Relaxed surfaces of TbNdAlGaO6 (P21)

Miller indices refer to the conventional cell with roughly a = 5.3 Å, b = 5.4 Å, c = 7.5 Å, beta = 90.0°. A slab's termination, or an adsorbate's site, needn't be the most stable one. Unless it was free, the lattice is the bulk crystal's, which may come from another functional.

A (100) slab (4 Al, 4 Ga, 4 Nd, 24 O and 4 Tb atoms), relaxed in r2SCAN:
40
Lattice="5.4276 0 0 0 7.5587 0 0 0 25.7442" pbc="T T F"
O 4.454 1.688 7.929
O 4.396 5.876 8.021
O 2.752 3.826 8.562
Nd 5.239 3.784 8.643
Ga 2.862 1.885 8.938
Tb 0.098 7.557 8.898
Al 2.871 5.669 8.997
O 2.416 7.517 9.062
O 1.114 2.162 9.94
O 1.157 5.398 9.89
O 3.829 2.088 10.562
O 3.759 5.5 10.561
O 5.275 0.034 11.114
Nd 2.439 3.767 11.45
Al 0 1.877 11.521
Ga 0.009 5.677 11.526
Tb 2.991 0.005 11.645
O 0.062 3.742 11.923
O 1.541 1.522 12.588
O 1.586 6.041 12.655
O 4.3 1.53 13.09
O 4.255 6.048 13.157
O 2.776 3.828 13.821
Tb 0.277 0.006 14.099
Ga 2.723 1.893 14.218
Al 2.714 5.693 14.223
Nd 5.153 3.803 14.295
O 2.561 7.536 14.63
O 1.046 2.07 15.183
O 1.115 5.482 15.183
O 3.827 5.408 15.804
O 3.871 2.172 15.854
O 5.129 0.053 16.682
Al 0.157 1.901 16.747
Tb 2.812 0.013 16.846
Ga 0.149 5.685 16.807
Nd 2.525 3.786 17.101
O 0.038 3.744 17.182
O 1.682 1.694 17.724
O 1.74 5.882 17.815

A (001) slab (8 Al, 8 Ga, 8 Nd, 48 O and 8 Tb atoms), relaxed in r2SCAN:
80
Lattice="7.5854 0 0 0.1819 7.5832 0 0 0 30.7164" pbc="T T F"
Nd 3.216 4.431 7.459
O 1.751 6.091 7.536
Nd 6.163 0.845 7.76
O 4.984 2.762 7.788
O 5.121 6.646 7.934
O 1.83 2.903 8.274
Ga 1.411 6.595 9.226
O 0.042 0.395 9.358
O 4.142 4.766 9.524
Ga 4.993 3.043 9.642
Al 4.644 6.654 9.619
Al 0.956 3.192 9.704
O 4.967 0.975 9.953
O 6.802 3.157 10.065
O 1.205 4.898 10.166
O 2.981 7.008 10.154
O 1.373 2.401 11.311
Tb 6.874 1.083 11.411
O 5.27 6.291 11.355
O 4.373 3.094 11.509
Tb 3.182 1.099 11.588
Tb 3.096 5.051 11.577
Tb 7.063 4.971 11.676
O 0.684 6.883 11.738
O 5.128 0.993 13.056
O 6.748 3.149 13.061
O 1.398 4.76 13.138
O 3.064 6.945 13.102
Al 4.872 2.873 13.346
Ga 1.066 2.837 13.395
Ga 4.973 6.664 13.415
Al 1.139 6.69 13.459
O 4.624 4.736 13.628
O 2.988 2.553 13.68
O 0.764 0.96 13.763
O 6.843 6.354 13.812
Nd 6.555 0.798 15.324
Nd 2.734 0.86 15.347
O 5.14 2.671 15.258
Nd 2.912 4.55 15.3
O 1.494 6.427 15.302
O 0.865 3.194 15.387
Nd 6.589 4.632 15.386
O 4.733 6.955 15.412
O 0.712 0.973 16.885
O 2.947 2.615 16.926
O 4.592 4.796 16.99
O 6.81 6.37 17.046
Al 1.102 2.851 17.23
Ga 4.821 2.873 17.301
Ga 1.17 6.675 17.256
Al 4.951 6.668 17.327
O 6.755 3.148 17.532
O 5.101 0.958 17.607
O 1.394 4.763 17.587
O 3.087 6.975 17.64
O 1.277 2.389 18.95
Tb 6.927 1.22 19.004
Tb 7.091 4.847 19.102
Tb 3.138 5.03 19.093
O 5.167 6.167 19.17
Tb 3.027 1.126 19.273
O 0.798 6.984 19.333
O 4.4 3.184 19.362
O 6.89 2.956 20.509
O 1.459 4.679 20.53
O 5.1 1.01 20.612
O 3.063 6.809 20.734
Al 5.18 2.748 20.97
Ga 5.127 6.787 21.039
Al 1.142 6.348 21.067
O 6.829 5.893 21.158
O 2.359 1.897 21.326
Ga 1.005 3.117 21.451
O 4.909 3.632 22.398
O 1.147 6.824 22.752
Nd 2.776 0.423 22.922
O 4.849 6.787 22.895
O 0.507 3.467 23.141
Nd 6.471 4.974 23.221

A (100) slab (6 Al, 6 Ga, 6 Nd, 36 O and 6 Tb atoms), relaxed in r2SCAN with the first 26 atoms held:
60
Lattice="5.4276 0 0 0 7.5587 0 0 0 31.0432" pbc="T T F"
O 0.078 3.745 11.938
O 1.558 1.517 12.627
O 1.607 6.044 12.685
O 4.321 1.526 13.059
O 4.271 6.053 13.117
O 2.792 3.825 13.806
Tb 0.298 0.009 14.133
Ga 2.721 1.864 14.202
Al 2.717 5.71 14.21
Nd 5.183 3.787 14.259
O 2.571 7.532 14.675
O 1.108 2.179 15.327
O 1.157 5.386 15.281
O 3.822 5.395 15.716
O 3.871 2.188 15.762
O 5.285 0.042 16.368
Al 0.003 1.864 16.833
Nd 2.469 3.787 16.784
Ga 0.007 5.71 16.841
Tb 3.011 0.006 16.91
O 0.078 3.749 17.237
O 1.558 1.521 17.926
O 1.607 6.048 17.984
O 4.321 1.53 18.358
O 4.271 6.057 18.416
O 2.792 3.829 19.105
O 4.489 1.696 7.929
O 4.428 5.87 8.015
O 2.756 3.826 8.542
Nd 5.269 3.785 8.663
Ga 2.89 1.892 8.93
Tb 0.127 7.556 8.881
Al 2.896 5.664 8.987
O 2.443 7.518 9.047
O 1.189 5.403 9.908
O 1.148 2.163 9.965
O 3.788 5.491 10.547
O 3.856 2.101 10.55
O 5.302 0.037 11.09
Al 0.02 1.871 11.522
Nd 2.468 3.772 11.458
Ga 0.03 5.688 11.531
Tb 3.015 0.003 11.63
Tb 0.301 0.012 19.413
Ga 2.744 1.886 19.512
Al 2.734 5.703 19.521
Nd 5.182 3.802 19.585
O 2.588 7.537 19.953
O 1.074 2.083 20.497
O 1.142 5.473 20.493
O 3.903 2.171 21.136
O 3.862 5.411 21.078
O 5.157 0.056 21.996
Al 0.183 1.909 22.056
Ga 0.176 5.681 22.113
Tb 2.84 0.018 22.162
Nd 2.555 3.789 22.38
O 0.042 3.748 22.501
O 1.714 1.704 23.028
O 1.775 5.878 23.115
